Relaxed point defects in B12Si2Mg (C2/m)

Each is one defect in a periodic cell, named by the atoms that it adds and removes. Nearby atoms may have rearranged, and its site needn't be the most stable one. Unless it was free, the lattice is the bulk crystal's, which may come from another functional.

One interstitial Mg atom (B192Mg17Si32, charge +2), relaxed in r2SCAN:
241
Lattice="10.9444 0 8.3535 11.0612 0 -8.3915 0.0584 12.2333 -8.3725" pbc="T T T"
B 11.537 11.27 -15.386
B 11.545 10.151 -13.989
B 12.757 9.18 -13.061
B 10.224 10.616 -12.853
B 10.236 7.762 -12.84
B 11.963 7.746 -12.304
B 11.961 10.615 -12.307
B 9.428 9.182 -12.092
Si 7.443 9.173 -11.469
B 12.185 9.182 -11.281
Mg 14.589 9.195 -11.254
B 17.684 12.23 -11.287
B 10.643 8.214 -11.163
B 10.641 10.15 -11.17
B 5.135 11.273 -11.156
B 16.141 11.261 -11.181
B 10.653 5.149 -9.772
B 10.653 7.089 -9.772
B 16.148 8.199 -9.788
B 16.155 10.134 -9.784
B 5.144 10.151 -9.763
B 10.649 11.268 -9.775
B 12.169 6.119 -9.64
B 6.66 9.182 -9.628
Si 7.373 6.118 -9.212
Si 12.882 9.177 -9.246
Si 7.382 12.232 -9.236
B 14.905 9.17 -8.858
B 9.402 6.119 -8.841
B 3.893 9.182 -8.839
B 11.933 1.431 -8.65
B 11.937 4.691 -8.651
B 11.938 7.547 -8.65
B 17.442 7.746 -8.668
B 17.439 10.604 -8.663
B 11.934 10.808 -8.65
B 6.425 7.755 -8.64
B 6.429 10.608 -8.638
B 10.191 1.431 -8.139
B 10.195 4.688 -8.139
B 10.196 7.548 -8.139
B 15.692 7.742 -8.147
B 4.682 7.753 -8.131
B 4.689 10.609 -8.128
B 15.697 10.597 -8.146
B 10.192 10.806 -8.14
B 12.725 6.118 -7.939
B 7.222 9.179 -7.931
B 18.24 9.185 -7.947
Si 20.258 9.19 -7.556
Si 14.743 12.231 -7.552
Si 9.243 3.061 -7.546
Si 14.738 6.118 -7.543
Si 9.244 9.177 -7.547
B 9.96 0.004 -7.15
B 9.966 6.118 -7.157
B 15.463 9.166 -7.153
B 9.96 12.232 -7.151
B 4.453 9.181 -7.142
B 11.477 0.973 -7.014
B 5.969 4.023 -7.008
B 11.48 5.147 -7.016
B 11.48 7.089 -7.016
B 5.969 8.213 -7.008
B 16.992 8.21 -7.018
B 5.973 10.145 -7.004
B 16.98 10.146 -7.025
B 11.477 11.264 -7.014
Mg 13.026 0.01 -5.551
B 11.484 2.093 -5.618
Mg 7.532 3.053 -5.554
B 11.486 4.029 -5.619
B 5.976 5.145 -5.621
B 16.961 5.129 -5.575
B 5.977 7.091 -5.622
B 16.962 7.106 -5.576
B 0.483 8.215 -5.595
B 11.485 8.208 -5.618
Mg 7.532 9.186 -5.554
B 11.485 10.144 -5.619
B 5.979 11.263 -5.607
B 16.975 11.279 -5.621
B 9.94 3.06 -5.511
Mg 2.037 6.123 -5.529
B 4.436 6.117 -5.505
Mg 13.007 6.121 -5.546
B 15.425 6.118 -5.501
B 9.94 9.176 -5.511
B 20.951 9.18 -5.522
Mg 18.583 9.425 -5.544
B 4.434 12.231 -5.497
Si 9.184 0.011 -5.307
Si 14.677 3.057 -5.308
Si 9.174 6.119 -5.337
Si 3.674 9.179 -5.301
Si 14.677 9.18 -5.308
Si 9.184 12.226 -5.307
Si 20.264 6.119 -5.244
B 7.196 0.004 -4.678
B 12.695 3.061 -4.688
B 7.194 6.117 -4.707
B 18.197 6.117 -4.654
B 12.695 9.174 -4.689
B 7.194 12.231 -4.679
B 4.663 1.438 -4.473
B 15.663 1.432 -4.487
B 10.165 1.629 -4.481
B 10.164 4.495 -4.491
B 4.655 4.68 -4.482
B 15.653 4.678 -4.474
B 4.656 7.555 -4.483
B 15.654 7.559 -4.475
B 10.163 7.742 -4.49
B 10.167 10.608 -4.482
B 4.661 10.797 -4.472
B 15.663 10.804 -4.486
B 6.399 1.439 -3.926
B 17.393 1.429 -3.933
B 11.9 1.627 -3.934
B 11.9 4.497 -3.935
B 6.394 4.674 -3.947
B 17.403 4.674 -3.925
B 6.395 7.563 -3.948
B 17.405 7.563 -3.926
B 11.899 7.741 -3.935
B 11.901 10.611 -3.935
B 6.397 10.798 -3.925
B 17.394 10.808 -3.933
B 14.866 -0.001 -3.735
B 9.367 3.062 -3.732
B 3.863 6.119 -3.727
B 14.864 6.12 -3.728
B 9.368 9.178 -3.732
Si 12.884 0.002 -3.109
Si 7.387 3.059 -3.112
Si 18.385 3.066 -3.118
Si 1.884 6.119 -3.093
Si 12.882 6.119 -3.103
Si 7.388 9.178 -3.112
B 6.606 6.119 -2.976
B 6.623 0.008 -2.895
Mg 9.038 0.006 -2.861
Mg 3.529 3.035 -2.862
Mg 14.527 3.028 -2.865
B 1.125 3.057 -2.889
B 12.122 3.063 -2.908
Mg 9.13 6.116 -2.935
B 17.617 6.119 -2.894
B 12.122 9.176 -2.908
Mg 14.527 9.207 -2.865
Mg 9.037 12.227 -2.86
B 5.082 0.976 -2.79
B 16.079 0.964 -2.803
B 10.58 2.092 -2.799
B 10.579 4.025 -2.805
B 21.589 4.024 -2.811
B 5.073 5.146 -2.805
B 16.077 5.146 -2.798
Mg 20.019 6.114 -2.815
B 5.074 7.091 -2.806
B 16.078 7.093 -2.799
B 10.578 8.213 -2.804
B 10.581 10.146 -2.8
B 10.591 0.97 -1.403
B 5.094 2.104 -1.393
B 16.087 2.087 -1.41
B 5.087 4.038 -1.396
B 16.084 4.023 -1.41
B 10.582 5.141 -1.402
B 10.582 7.097 -1.402
B 16.085 8.215 -1.41
B 10.59 11.269 -1.403
B 12.108 0.003 -1.266
B 6.619 3.064 -1.261
B 17.604 3.056 -1.275
B 12.095 6.119 -1.264
B 6.619 9.174 -1.261
Si 7.3 6.119 -1.074
Si 18.326 0.005 -0.883
Si 1.82 3.06 -0.853
Si 12.821 3.057 -0.874
Si 12.819 9.181 -0.872
B 9.341 0.001 -0.477
B 20.344 0.004 -0.495
B 3.844 3.068 -0.466
B 14.837 3.055 -0.485
B 9.329 6.119 -0.497
B 11.875 1.429 -0.276
B 6.377 1.634 -0.271
B 17.373 1.63 -0.286
B 6.381 4.491 -0.276
B 17.369 4.483 -0.286
B 11.868 4.689 -0.277
B 11.868 7.549 -0.277
B 11.875 10.811 -0.277
B 10.139 1.423 0.231
B 4.635 1.639 0.246
B 15.633 1.627 0.225
B 4.631 4.494 0.245
B 15.627 4.483 0.223
B 10.126 4.684 0.232
B 10.126 7.553 0.232
B 10.139 10.814 0.231
B 12.667 -0.001 0.433
B 7.179 3.051 0.446
B 18.166 3.058 0.422
B 12.653 6.118 0.44
B 1.664 0.005 0.452
Si 3.682 0.005 0.839
Si 9.198 3.047 0.836
Si 14.681 6.118 0.818
B 4.402 3.069 1.239
B 15.397 3.054 1.212
B 9.898 6.118 1.217
B 16.917 2.09 1.349
Mg 7.402 6.11 1.306
B 11.42 0.967 1.36
B 5.917 2.09 1.366
B 5.932 4.024 1.377
B 11.41 5.14 1.362
B 11.41 7.097 1.362
B 16.926 0.973 2.746
Mg 12.969 -0.001 2.821
B 5.91 0.954 2.769
B 11.429 2.086 2.757
Mg 7.54 2.765 2.845
B 11.431 4.023 2.757
B 15.38 0.003 2.856
B 9.894 3.058 2.868
Si 14.619 3.057 3.052
B 12.641 3.055 3.685
B 10.106 1.623 3.892
B 10.122 4.476 3.904
B 11.843 1.623 4.439
B 11.849 4.492 4.44
B 14.809 0.006 4.637
B 9.311 3.059 4.652
Si 12.826 0 5.263
B 10.523 2.089 5.576
B 10.531 0.97 6.97
B 12.049 0.004 7.106

One Mg vacancy (B192Mg15Si32, charge -2), relaxed in r2SCAN:
239
Lattice="10.9444 0 8.3535 11.0612 0 -8.3915 0.0584 12.2333 -8.3725" pbc="T T T"
B 10.04 12.232 -15.512
B 11.567 11.277 -15.339
B 11.543 10.147 -13.998
B 12.743 9.18 -13.063
B 7.258 12.232 -13.053
B 10.213 7.732 -12.85
B 10.226 10.601 -12.858
B 11.951 7.739 -12.307
B 11.952 10.605 -12.318
B 9.42 9.17 -12.099
Si 7.438 9.171 -11.475
B 12.168 9.171 -11.285
Mg 14.574 9.286 -11.257
B 10.63 8.198 -11.173
B 10.638 10.135 -11.178
B 5.137 11.266 -11.163
B 16.145 11.279 -11.183
Mg 9.12 12.231 -11.249
B 10.644 5.147 -9.774
B 10.645 7.082 -9.773
B 16.141 8.213 -9.791
B 16.152 10.149 -9.783
B 5.14 10.153 -9.758
B 10.657 11.268 -9.786
B 12.162 6.115 -9.639
B 6.658 9.179 -9.631
B 17.664 9.176 -9.649
Si 12.874 9.175 -9.256
Si 7.374 6.117 -9.24
B 14.898 9.177 -8.861
B 9.396 6.115 -8.848
B 3.897 9.185 -8.834
B 11.93 4.686 -8.651
B 17.43 7.749 -8.663
B 17.436 10.603 -8.658
B 11.941 10.814 -8.668
B 11.938 1.416 -8.622
B 11.932 7.542 -8.649
B 6.43 7.751 -8.641
B 6.428 10.607 -8.641
B 15.689 7.748 -8.151
B 10.208 1.419 -8.122
B 10.186 4.686 -8.138
B 10.191 7.543 -8.137
B 4.689 7.754 -8.125
B 4.679 10.628 -8.12
B 15.694 10.601 -8.146
B 10.2 10.807 -8.148
B 18.229 9.173 -7.951
B 12.722 6.113 -7.939
B 7.223 9.179 -7.933
Si 14.744 6.112 -7.55
Si 20.252 9.185 -7.557
Si 9.25 3.047 -7.538
Si 9.246 9.18 -7.545
Si 3.693 12.232 -7.433
B 15.46 9.173 -7.158
B 9.967 12.232 -7.154
B 9.956 6.116 -7.149
B 4.459 9.185 -7.136
B 11.509 0.954 -6.966
B 5.975 4.027 -7.005
B 11.469 5.146 -7.015
B 11.477 7.082 -7.012
B 5.976 8.212 -7.004
B 16.978 8.205 -7.024
B 16.979 10.14 -7.023
B 5.976 10.152 -7.006
B 11.486 11.265 -7.026
B 11.485 2.085 -5.624
B 11.474 4.024 -5.615
B 5.98 5.15 -5.606
B 16.982 5.14 -5.624
B 5.98 7.091 -5.606
B 16.983 7.082 -5.626
B 0.47 8.208 -5.595
B 11.485 8.203 -5.615
Mg 18.545 9.187 -5.564
B 11.489 10.144 -5.619
B 5.991 11.275 -5.601
B 16.985 11.264 -5.625
Mg 7.542 3.05 -5.544
B 9.938 3.065 -5.503
B 4.437 6.12 -5.496
Mg 13.024 6.063 -5.549
B 15.44 6.11 -5.515
Mg 2.022 6.173 -5.531
Mg 7.519 9.22 -5.543
B 9.942 9.177 -5.507
B 20.94 9.166 -5.522
Si 9.19 0 -5.307
Si 14.668 3.037 -5.316
Si 9.177 6.121 -5.304
Si 20.18 6.111 -5.324
Si 3.666 9.196 -5.295
Si 14.682 9.172 -5.311
B 12.685 3.05 -4.69
B 7.191 6.119 -4.678
B 18.194 6.111 -4.698
B 12.697 9.173 -4.687
B 4.664 1.434 -4.472
B 15.669 1.42 -4.496
B 10.167 1.631 -4.485
B 10.156 4.5 -4.478
B 4.66 4.685 -4.471
B 15.657 4.669 -4.493
B 15.664 7.546 -4.491
B 4.655 7.562 -4.475
B 10.163 7.743 -4.481
B 10.172 10.611 -4.48
B 4.665 10.814 -4.476
B 15.666 10.799 -4.491
B 6.399 1.434 -3.927
B 17.406 1.432 -3.942
B 11.893 1.627 -3.945
B 11.894 4.494 -3.935
B 6.394 4.683 -3.926
B 17.398 4.677 -3.944
B 17.398 7.549 -3.946
B 6.396 7.555 -3.926
B 11.901 7.74 -3.934
B 11.904 10.61 -3.933
B 6.403 10.802 -3.922
B 17.4 10.799 -3.945
B 14.863 0.001 -3.753
B 9.362 3.065 -3.726
B 3.864 6.122 -3.719
B 14.867 6.111 -3.739
B 9.371 9.179 -3.726
Si 12.872 0 -3.266
Si 7.38 3.061 -3.103
Si 18.387 3.056 -3.119
Si 1.879 6.118 -3.094
Si 12.882 6.115 -3.112
Si 7.384 9.176 -3.102
B 6.627 0 -2.902
B 17.638 0.001 -2.915
Mg 14.513 2.939 -2.883
B 1.123 3.059 -2.887
B 12.109 3.062 -2.913
B 6.618 6.12 -2.902
Mg 9.036 6.098 -2.866
B 17.62 6.114 -2.921
Mg 20.039 6.13 -2.885
B 12.125 9.175 -2.906
Mg 14.533 9.18 -2.864
B 5.08 0.966 -2.791
B 16.087 0.954 -2.811
B 10.579 2.097 -2.805
Mg 3.53 3.047 -2.845
B 10.572 4.036 -2.801
B 21.585 4.027 -2.82
B 5.075 5.149 -2.79
B 16.075 5.138 -2.812
B 5.073 7.095 -2.794
B 16.079 7.083 -2.809
B 10.581 8.207 -2.8
B 10.586 10.146 -2.794
B 10.599 0.965 -1.413
B 5.081 2.08 -1.386
B 16.093 2.084 -1.411
B 5.083 4.024 -1.39
B 16.081 4.02 -1.418
B 10.586 5.151 -1.4
B 10.585 7.087 -1.401
B 16.087 8.209 -1.409
B 10.594 11.267 -1.39
B 12.138 0.001 -1.328
B 6.599 3.055 -1.259
B 17.605 3.058 -1.276
B 12.103 6.12 -1.267
Si 7.325 0 -0.869
Si 18.334 0 -0.88
Si 12.816 3.058 -0.884
Si 7.316 6.116 -0.867
Si 12.818 9.189 -0.863
Si 1.815 3.043 -0.843
B 9.348 0 -0.484
B 20.352 0 -0.487
B 3.838 3.047 -0.462
B 14.838 3.056 -0.488
B 9.338 6.118 -0.476
B 11.882 1.42 -0.295
B 6.369 1.626 -0.27
B 17.377 1.63 -0.285
B 6.371 4.482 -0.268
B 17.371 4.485 -0.29
B 11.873 4.691 -0.277
B 11.872 7.548 -0.278
B 11.879 10.817 -0.251
B 10.141 1.424 0.225
B 15.636 1.63 0.227
B 4.63 4.477 0.247
B 15.631 4.484 0.222
B 10.132 4.689 0.235
B 10.128 7.545 0.235
B 10.15 10.812 0.25
B 4.621 1.602 0.252
B 12.673 -0.001 0.414
B 7.165 3.053 0.439
B 18.17 3.059 0.422
B 12.663 6.119 0.433
B 1.671 -0.001 0.502
Si 14.686 -0.001 0.818
Si 9.187 3.053 0.828
Si 14.685 6.12 0.822
B 4.401 3.045 1.236
B 15.402 3.058 1.215
B 9.898 6.115 1.223
B 11.427 0.967 1.347
B 16.921 2.092 1.35
B 5.917 2.08 1.365
B 5.918 4.02 1.368
B 11.419 5.15 1.36
B 11.411 7.086 1.358
B 16.928 0.968 2.747
Mg 12.967 0.001 2.821
B 5.934 0.958 2.77
B 11.43 2.088 2.755
Mg 7.46 3.015 2.829
B 11.428 4.028 2.756
B 4.367 -0.001 2.866
B 15.383 -0.001 2.855
B 9.884 3.053 2.866
Si 9.132 -0.001 3.069
Si 14.623 3.061 3.062
B 7.151 -0.001 3.703
B 12.639 3.058 3.686
B 10.113 1.622 3.894
B 10.106 4.489 3.89
B 11.845 1.623 4.44
B 11.844 4.493 4.437
B 14.809 0.001 4.633
B 9.312 3.056 4.646
Si 12.826 0 5.275
Mg 8.986 -0.001 5.523
B 10.527 2.087 5.579
B 10.535 0.966 6.983
B 12.055 0.001 7.131
